Relaxed structures: Na on CdSe(0001)

The contact is strained to fit the semiconductor's face, in one or more orientations, and the learned potential PET-MAD chose the terminations. DFT then relaxed each cell, with the semiconductor's middle held.

A periodic cell with two interfaces (Cd34Na24Se42), relaxed in r2SCAN:
100
Lattice="0 7.5277 0 -10.8653 -3.7639 0 3.4568 -0.9096 34.5541" pbc="T T T"
Se -6.519 -1.255 1.332
Se -8.692 2.509 1.332
Se -4.346 2.509 1.332
Se 0 2.509 1.332
Se -2.173 6.273 1.332
Cd -8.692 0 2.212
Cd -4.346 0 2.212
Cd 0 0 2.212
Cd -6.519 3.764 2.212
Cd -2.173 3.764 2.212
Se -8.692 0 4.877
Se -4.346 0 4.877
Se 0 0 4.877
Se -6.519 3.764 4.877
Se -2.173 3.764 4.877
Cd -6.519 -1.255 5.757
Cd -8.692 2.509 5.757
Cd -4.346 2.509 5.757
Cd 0 2.509 5.757
Cd -2.173 6.273 5.757
Cd -7.879 -0.207 8.246
Se -4.495 3.107 8.29
Cd -5.719 -2.103 8.353
Se -2.158 -1.198 8.351
Se 0.346 2.424 8.432
Se -8.385 2.419 8.462
Cd -2.001 3.735 8.974
Cd 0.144 -0.269 9.136
Se -5.879 -0.443 10.54
Na -5.089 2.361 10.927
Na -3.058 -1.257 11.004
Na 0.261 2.449 11.294
Na -8.505 1.985 11.522
Se -2.442 3.446 11.627
Se -0.241 -0.343 11.916
Cd -6.485 -1.349 12.871
Na -2.277 1.134 13.393
Se -6.697 3.563 13.351
Na -0.65 4.733 13.408
Se -8.832 -0.203 13.584
Na -9.326 -2.998 13.777
Na -3.96 4.105 13.851
Se -4.56 -0.719 14.799
Na -6.723 1.284 14.917
Se -1.584 2.894 15.609
Na -6.505 -2.492 16.128
Na 1.027 3.952 16.25
Na -3.584 1.149 16.682
Na -3.09 4.915 16.799
Na -0.249 0.832 16.986
Cd -8.396 2.998 17.731
Se -5.347 3.198 18.19
Se -8.821 -1.607 18.417
Se -1.964 -0.74 18.527
Na -7.037 0.632 19.19
Na -0.132 4.487 19.549
Na -3.231 1.635 19.673
Na -4.145 -1.947 19.802
Na 0 0.428 20.172
Cd -7.926 -1.993 20.947
Na -6.302 2.945 20.979
Se 1.797 5.971 21.193
Se -5.086 0.425 21.413
Se -1.334 2.605 21.529
Cd -5.565 -1.977 22.611
Cd -3.539 3.652 22.559
Na -0.002 4.534 23.054
Na -2.813 0.503 23.222
Na -7.413 0.692 23.194
Na 1.423 0.363 23.429
Se -0.876 -0.9 25.072
Se 1.339 2.884 25.123
Se -5.242 -0.906 25.186
Se -3.061 2.838 25.223
Se -7.425 2.879 25.165
Cd -3.044 -2.155 26.15
Cd -0.824 1.628 26.145
Cd -7.391 -2.157 26.176
Cd -5.275 1.655 26.157
Cd 1.313 5.388 26.188
Se -7.408 -2.164 28.797
Se -3.062 -2.164 28.797
Se -5.235 1.6 28.797
Se -0.889 1.6 28.797
Se 1.284 5.363 28.797
Cd -5.235 -0.91 29.677
Cd -0.889 -0.91 29.677
Cd -7.409 2.854 29.677
Cd -3.062 2.854 29.677
Cd 1.284 2.854 29.677
Se -5.235 -0.91 32.342
Se -0.889 -0.91 32.342
Se -7.409 2.854 32.342
Se -3.062 2.854 32.342
Se 1.284 2.854 32.342
Cd -7.408 -2.164 33.222
Cd -3.062 -2.164 33.222
Cd -5.235 1.6 33.222
Cd -0.889 1.6 33.222
Cd 1.284 5.363 33.222
